Relaxed structures from a DFT study of an ordered monolayer of the sulfonic acid C4H10O3S (R-SO3H → RSO3* + H*, R = butyl, H* on a surface anion) on bare monoclinic WO3(001)

They can include metastable forms, forms that only their symmetry keeps from distorting, and reference structures, such as a clean host or a free molecule. Many lattices were held, and may come from another functional. Learned potentials proposed many of the starting structures, and made any amorphous part.

A slab (8 C, 20 H, 54 O, 2 S and 16 W atoms), relaxed in rev-vdW-DF2 with the first 32 atoms held:
100
Lattice="5.1873 5.2081 0 -5.2289 5.2081 0 0 0 42" pbc="T T F"
O -1.098 1.441 1.007
O -0.805 6.32 1
O -2.29 4.812 2.746
O 2.88 4.854 2.699
W -1.08 6.256 2.661
W 4.048 6.331 2.661
O -4.856 5.127 2.781
O -2.564 7.489 2.782
O 0.109 2.528 3.24
O 0.368 5.108 3.168
O 2.628 7.508 3.171
O 0.051 7.768 3.194
W 1.564 3.659 3.407
W -3.744 3.763 3.408
O 4.067 5.947 4.964
O -1.424 6.228 4.975
O 1.916 3.687 5.095
O -3.694 4.072 5.104
W -1.072 1.102 6.664
O 0.459 2.131 6.727
O -2.209 2.538 6.728
O 0.05 4.708 6.725
W -1.014 6.202 6.665
O 0.395 7.387 6.666
O 2.626 5.152 7.223
O -2.19 7.699 7.233
O -0.018 9.959 7.222
W 1.601 3.622 7.293
W -3.709 3.694 7.293
O -2.533 5.107 7.284
O -0.984 1.367 8.868
O -0.675 6.237 8.857
O 1.189 3.578 9.01
O 1.504 8.44 8.997
O 3.136 4.635 10.517
O -2.027 4.586 10.604
O -4.616 5.123 10.626
W 4.231 6.142 10.597
W -1.043 6.17 10.598
O -2.568 7.244 10.623
W 1.583 3.598 11.124
O 0.562 5.156 11.095
O 2.665 7.212 11.095
O 0.015 7.747 11.117
W 1.593 8.734 11.124
O 0.089 2.494 11.196
O 4.229 5.782 12.746
O 2.035 3.606 12.844
O -1.317 6.089 12.763
O -3.497 3.892 12.862
O 0.739 1.913 14.414
O 0.646 7.12 14.376
W -0.749 0.82 14.512
W -1.029 6.148 14.529
O -1.896 2.447 14.559
O 0.1 4.512 14.56
W 1.656 3.606 14.92
O -1.955 7.705 14.9
W 1.743 8.566 14.903
O 0.119 9.676 14.897
O -2.475 5.028 15.023
O 2.725 5.106 14.964
O -0.729 1.207 16.574
O -0.512 6.132 16.574
O 1.444 3.321 16.699
O 1.603 8.317 16.696
H 2.079 2.713 17.302
H 1.001 8.934 17.311
H -2.156 4.406 17.9
H 2.71 4.767 17.894
S -0.473 0.745 18.011
S -0.962 6.402 18.011
O -2.166 7.256 18.03
O 0.332 9.956 18.023
H -0.538 4.188 18.62
C -1.446 4.811 18.636
C 3.12 5.475 18.629
H 2.499 6.384 18.616
O 0.045 1.832 18.805
O 0.131 6.919 18.797
H 1.425 3.687 19.799
H 1.954 8.324 19.786
H 3.919 3.982 19.971
C 3.235 4.847 20.019
C -2.073 4.923 20.026
H -2.934 5.613 19.98
C -2.54 3.552 20.525
C 1.864 4.389 20.528
H -1.67 2.874 20.589
H 1.188 5.261 20.585
H -1.34 5.355 20.73
H 3.675 5.579 20.72
H 2.61 2.814 21.838
H -4.132 4.291 21.816
C -3.245 3.64 21.878
C 1.959 3.703 21.89
H 0.967 3.373 22.239
H 1.607 7.855 22.216
H -2.577 4.052 22.652
H 2.376 4.382 22.653

A slab (8 C, 20 H, 54 O, 2 S and 16 W atoms), relaxed in rev-vdW-DF2 with the first 32 atoms held:
100
Lattice="5.1873 5.2081 0 -5.2289 5.2081 0 0 0 42" pbc="T T F"
O -1.098 1.441 1.007
O -0.805 6.32 1
O -2.29 4.812 2.746
O 2.88 4.854 2.699
W -1.08 6.256 2.661
W 4.048 6.331 2.661
O -4.856 5.127 2.781
O -2.564 7.489 2.782
O 0.109 2.528 3.24
O 0.368 5.108 3.168
O 2.628 7.508 3.171
O 0.051 7.768 3.194
W 1.564 3.659 3.407
W -3.744 3.763 3.408
O 4.067 5.947 4.964
O -1.424 6.228 4.975
O 1.916 3.687 5.095
O -3.694 4.072 5.104
W -1.072 1.102 6.664
O 0.459 2.131 6.727
O -2.209 2.538 6.728
O 0.05 4.708 6.725
W -1.014 6.202 6.665
O 0.395 7.387 6.666
O 2.626 5.152 7.223
O -2.19 7.699 7.233
O -0.018 9.959 7.222
W 1.601 3.622 7.293
W -3.709 3.694 7.293
O -2.533 5.107 7.284
O -0.984 1.367 8.868
O -0.675 6.237 8.857
O 1.188 3.582 9.01
O 1.508 8.44 8.997
O 3.137 4.637 10.522
O -2.023 4.589 10.606
O -4.613 5.123 10.617
W 4.241 6.14 10.596
W -1.048 6.179 10.598
O -2.57 7.248 10.614
W 1.58 3.607 11.122
O 0.561 5.159 11.1
O 2.669 7.212 11.104
O 0.019 7.752 11.116
W 1.602 8.731 11.125
O 0.088 2.495 11.192
O 4.237 5.774 12.747
O 2.028 3.598 12.842
O -1.312 6.108 12.762
O -3.487 3.91 12.859
O 0.667 7.155 14.344
O 0.73 1.911 14.426
W -0.765 0.797 14.518
O -1.887 2.451 14.549
W -0.939 6.228 14.511
O 0.098 4.526 14.556
W -3.368 3.449 14.912
W 1.633 3.591 14.915
O -1.953 7.717 14.904
O 0.13 9.675 14.905
O -2.449 5.054 15.04
O 2.72 5.097 14.953
O -0.746 1.204 16.572
O -0.492 6.154 16.567
O 1.429 3.327 16.699
O 1.633 8.313 16.69
H 2.069 2.729 17.299
H 1.022 8.903 17.306
H -2.161 4.444 17.893
H 2.708 4.77 17.902
S -0.475 0.746 18.009
S -0.946 6.426 18.003
O -2.139 7.292 18.019
O 0.334 9.961 18.013
H -0.543 4.205 18.607
C -1.443 4.84 18.625
C 3.121 5.476 18.636
H 2.501 6.386 18.626
O 0.044 1.839 18.795
O 0.151 6.932 18.792
H 1.437 3.678 19.789
H 1.953 8.363 19.788
H 3.931 3.988 19.975
C 3.239 4.846 20.024
C -2.066 4.958 20.017
H -2.925 5.65 19.971
C -2.534 3.59 20.522
C 1.871 4.374 20.528
H -1.667 2.908 20.582
H 1.189 5.24 20.594
H -1.329 5.389 20.718
H 3.67 5.58 20.729
H 2.624 2.786 21.817
H -4.115 4.339 21.82
C -3.23 3.684 21.878
C 1.967 3.67 21.88
H 0.977 3.327 22.22
H 1.619 7.901 22.221
H -2.557 4.096 22.648
H 2.378 4.339 22.654

A slab (8 C, 20 H, 54 O, 2 S and 16 W atoms), relaxed in rev-vdW-DF2 with the first 32 atoms held:
100
Lattice="5.1873 5.2081 0 -5.2289 5.2081 0 0 0 42" pbc="T T F"
O -1.098 1.441 1.007
O -0.805 6.32 1
O -2.29 4.812 2.746
O 2.88 4.854 2.699
W -1.08 6.256 2.661
W 4.048 6.331 2.661
O -4.856 5.127 2.781
O -2.564 7.489 2.782
O 0.109 2.528 3.24
O 0.368 5.108 3.168
O 2.628 7.508 3.171
O 0.051 7.768 3.194
W 1.564 3.659 3.407
W -3.744 3.763 3.408
O 4.067 5.947 4.964
O -1.424 6.228 4.975
O 1.916 3.687 5.095
O -3.694 4.072 5.104
W -1.072 1.102 6.664
O 0.459 2.131 6.727
O -2.209 2.538 6.728
O 0.05 4.708 6.725
W -1.014 6.202 6.665
O 0.395 7.387 6.666
O 2.626 5.152 7.223
O -2.19 7.699 7.233
O -0.018 9.959 7.222
W 1.601 3.622 7.293
W -3.709 3.694 7.293
O -2.533 5.107 7.284
O -0.984 1.367 8.868
O -0.675 6.237 8.857
O 1.193 3.59 9.013
O 1.515 8.451 8.998
O 3.124 4.642 10.546
O -2.025 4.609 10.644
O -4.627 5.129 10.617
W 4.227 6.142 10.594
W -1.037 6.209 10.595
O -2.573 7.252 10.6
W 1.568 3.6 11.136
O 0.557 5.156 11.128
O 2.668 7.226 11.122
O 0.019 7.755 11.102
O 0.077 2.497 11.186
W 1.612 8.758 11.153
O 4.233 5.797 12.757
O -1.318 6.146 12.764
O 2.025 3.52 12.857
O -3.548 3.933 12.876
O 0.123 4.51 14.449
O 0.613 7.198 14.446
O -1.988 2.478 14.478
W -0.86 6.077 14.475
W 4.163 6.099 14.515
O 0.658 1.904 14.593
W 1.69 3.392 14.945
O 2.654 5.06 14.902
W -3.537 3.579 15.047
O -1.956 7.648 15.018
O 0.065 9.769 15
O -2.425 5.072 15.084
O -0.977 1.249 16.612
O 1.384 3.535 16.738
O -0.424 6.034 16.68
O 1.693 8.333 16.736
H 1.941 4.202 17.33
H 1.025 7.67 17.833
S 4.103 5.799 17.973
H -2.108 7.762 17.98
O 2.844 5.029 18.088
S -0.479 6.111 18.155
O 0.064 10.255 18.319
H -2.791 6.172 18.471
H -2.022 2.628 18.583
O 0.625 7.093 18.612
C -1.985 6.905 18.656
O -0.325 4.875 18.867
H -0.303 2.52 18.994
C -1.263 1.989 19.054
H 1.642 3.473 20.005
H -2.978 4.089 20.04
C -1.885 7.347 20.119
H -1.12 8.138 20.192
H 2.615 6.224 20.469
C 3.558 6.799 20.482
H 1.265 1.85 20.622
C 2.012 2.663 20.657
H -1.544 6.5 20.74
H -0.846 0.926 20.887
C -3.014 3.678 21.06
H 1.247 8.294 21.141
H -0.876 3.445 21.314
C -1.786 2.825 21.385
H -3.095 4.529 21.756
C 2.155 3.177 22.089
H 2.888 4 22.138
H -1.85 2.478 22.432
H 1.199 3.555 22.48
H -2.725 7.587 22.765

A slab (4 C, 10 H, 51 O, 1 S and 16 W atoms), relaxed in rev-vdW-DF2 with the first 32 atoms held:
82
Lattice="5.1873 5.2081 0 -5.2289 5.2081 0 0 0 42" pbc="T T F"
O -1.098 1.441 1.007
O -0.805 6.32 1
O -2.29 4.812 2.746
O 2.88 4.854 2.699
W -1.08 6.256 2.661
W 4.048 6.331 2.661
O -4.856 5.127 2.781
O -2.564 7.489 2.782
O 0.109 2.528 3.24
O 0.368 5.108 3.168
O 2.628 7.508 3.171
O 0.051 7.768 3.194
W 1.564 3.659 3.407
W -3.744 3.763 3.408
O 4.067 5.947 4.964
O -1.424 6.228 4.975
O 1.916 3.687 5.095
O -3.694 4.072 5.104
W -1.072 1.102 6.664
O 0.459 2.131 6.727
O -2.209 2.538 6.728
O 0.05 4.708 6.725
W -1.014 6.202 6.665
O 0.395 7.387 6.666
O 2.626 5.152 7.223
O -2.19 7.699 7.233
O -0.018 9.959 7.222
W 1.601 3.622 7.293
W -3.709 3.694 7.293
O -2.533 5.107 7.284
O -0.984 1.367 8.868
O -0.675 6.237 8.857
O 1.202 3.588 9.014
O 1.523 8.445 8.998
O 3.121 4.653 10.568
O -4.62 5.111 10.614
W 4.247 6.14 10.579
W -1.031 6.2 10.594
O -2.557 7.266 10.64
O -2.029 4.612 10.655
O 0.539 5.151 11.141
O 2.697 7.22 11.148
O 0.032 7.739 11.122
O 0.091 2.476 11.206
W 1.578 3.602 11.184
W 1.622 8.741 11.178
O 4.305 5.702 12.74
O -1.367 6.149 12.807
O 1.989 3.575 12.904
O -3.531 3.897 12.903
W 4.331 6.036 14.459
W -1.004 6.15 14.533
O 0.54 7.227 14.511
O -1.961 2.374 14.608
O 0.14 4.601 14.562
O 0.612 1.96 14.706
W 1.635 3.582 15.139
O -2.42 4.999 15.132
O 2.776 5.094 15.076
O -2.053 7.641 15.08
W 1.699 8.641 15.14
O 0.118 9.804 15.131
O -0.52 6.082 16.758
O 1.736 8.237 16.814
O 1.308 3.618 16.853
H -0.641 1.33 17.175
H -3.368 6.243 17.181
H 0.817 4.522 18.04
H -2.159 4.29 18.207
S -0.65 6.1 18.224
C -0.674 1.125 18.264
C -3.379 6.117 18.277
H 0.394 9.678 18.265
H 3.555 5.838 18.481
C -2.168 5.281 18.687
C -4.709 5.48 18.694
H -3.288 7.125 18.714
H -0.675 2.109 18.761
O 0.48 5.157 18.771
O -0.561 7.367 18.883
H -2.092 5.157 19.78
H -4.732 5.35 19.791

A slab (4 C, 10 H, 51 O, 1 S and 16 W atoms), relaxed in rev-vdW-DF2 with the first 32 atoms held:
82
Lattice="5.1873 5.2081 0 -5.2289 5.2081 0 0 0 42" pbc="T T F"
O -1.098 1.441 1.007
O -0.805 6.32 1
O -2.29 4.812 2.746
O 2.88 4.854 2.699
W -1.08 6.256 2.661
W 4.048 6.331 2.661
O -4.856 5.127 2.781
O -2.564 7.489 2.782
O 0.109 2.528 3.24
O 0.368 5.108 3.168
O 2.628 7.508 3.171
O 0.051 7.768 3.194
W 1.564 3.659 3.407
W -3.744 3.763 3.408
O 4.067 5.947 4.964
O -1.424 6.228 4.975
O 1.916 3.687 5.095
O -3.694 4.072 5.104
W -1.072 1.102 6.664
O 0.459 2.131 6.727
O -2.209 2.538 6.728
O 0.05 4.708 6.725
W -1.014 6.202 6.665
O 0.395 7.387 6.666
O 2.626 5.152 7.223
O -2.19 7.699 7.233
O -0.018 9.959 7.222
W 1.601 3.622 7.293
W -3.709 3.694 7.293
O -2.533 5.107 7.284
O -0.984 1.367 8.868
O -0.675 6.237 8.857
O 1.2 3.588 9.014
O 1.523 8.441 8.997
O 3.12 4.651 10.564
O -4.62 5.107 10.607
W 4.248 6.136 10.577
W -1.033 6.198 10.594
O -2.558 7.264 10.635
O -2.029 4.609 10.651
O 0.538 5.149 11.142
O 2.698 7.217 11.148
O 0.032 7.736 11.122
O 0.092 2.473 11.205
W 1.577 3.601 11.181
W 1.623 8.737 11.175
O 4.308 5.693 12.735
O -1.375 6.147 12.803
O 1.992 3.572 12.9
O -3.531 3.899 12.898
O 0.139 4.601 14.55
W 4.334 6.031 14.453
W -1.009 6.147 14.529
O 0.537 7.225 14.5
O -1.96 2.371 14.596
O 0.612 1.959 14.696
W 1.634 3.582 15.128
O -2.42 4.994 15.127
O 2.776 5.092 15.068
O -2.054 7.64 15.074
W 1.699 8.633 15.13
O 0.12 9.801 15.127
O -0.525 6.085 16.746
O 1.302 3.621 16.841
O 1.736 8.224 16.803
H -0.65 1.342 17.137
H -3.38 6.243 17.152
H 0.801 4.516 18.027
C -0.694 1.114 18.222
H -2.175 4.285 18.177
C -3.399 6.111 18.246
S -0.666 6.095 18.211
H 0.377 9.669 18.208
H 3.534 5.818 18.418
C -4.73 5.466 18.649
H -0.706 2.089 18.737
C -2.189 5.275 18.661
H -3.314 7.116 18.692
O 0.458 5.147 18.76
O -0.58 7.358 18.877
H -4.761 5.323 19.744
H -2.119 5.146 19.754

A slab (4 C, 10 H, 51 O, 1 S and 16 W atoms), relaxed in rev-vdW-DF2 with the first 32 atoms held:
82
Lattice="5.1873 5.2081 0 -5.2289 5.2081 0 0 0 42" pbc="T T F"
O -1.098 1.441 1.007
O -0.805 6.32 1
O -2.29 4.812 2.746
O 2.88 4.854 2.699
W -1.08 6.256 2.661
W 4.048 6.331 2.661
O -4.856 5.127 2.781
O -2.564 7.489 2.782
O 0.109 2.528 3.24
O 0.368 5.108 3.168
O 2.628 7.508 3.171
O 0.051 7.768 3.194
W 1.564 3.659 3.407
W -3.744 3.763 3.408
O 4.067 5.947 4.964
O -1.424 6.228 4.975
O 1.916 3.687 5.095
O -3.694 4.072 5.104
W -1.072 1.102 6.664
O 0.459 2.131 6.727
O -2.209 2.538 6.728
O 0.05 4.708 6.725
W -1.014 6.202 6.665
O 0.395 7.387 6.666
O 2.626 5.152 7.223
O -2.19 7.699 7.233
O -0.018 9.959 7.222
W 1.601 3.622 7.293
W -3.709 3.694 7.293
O -2.533 5.107 7.284
O -0.984 1.367 8.868
O -0.675 6.237 8.857
O 1.186 3.596 9.01
O 1.51 8.465 9.004
O 3.105 4.664 10.557
W -1.053 6.207 10.58
W 4.22 6.156 10.592
O -2.573 7.276 10.602
O -2.051 4.621 10.659
O -4.641 5.123 10.665
O 0.519 5.16 11.147
O 2.674 7.233 11.131
O 0.015 7.747 11.122
O 0.076 2.485 11.214
W 1.561 3.614 11.174
W 1.595 8.755 11.19
O -1.416 6.188 12.748
O 4.214 5.746 12.792
O 2.003 3.574 12.88
O -3.533 3.871 12.928
W 4.288 6.041 14.53
W -1.013 6.157 14.45
O 0.609 1.964 14.555
O -2.012 2.404 14.586
O 0.093 4.624 14.586
O 0.523 7.194 14.638
W 1.601 3.522 15.129
O 2.733 5.047 15.066
O -2.037 7.6 15.131
O 0.131 9.769 15.057
W -3.472 3.476 15.152
O -2.395 5.031 15.179
O -0.816 1.234 16.744
O 1.222 3.499 16.808
O 1.774 8.319 16.858
H -0.969 8.826 17.382
H -2.342 2.735 18.013
H 2.337 5.209 18.144
S -0.849 1.183 18.213
H 0.297 6.668 18.163
H -2.257 8.179 18.395
C -1.384 8.856 18.405
O -1.631 2.461 18.69
C 3.275 5.038 18.695
O 0.405 1.137 18.899
C -0.089 6.844 19.182
H -1.011 6.25 19.296
H 0.575 8.911 19.344
C -0.36 8.332 19.411
H 3.09 5.197 19.77
H 0.652 6.454 19.895
H -0.749 8.48 20.435
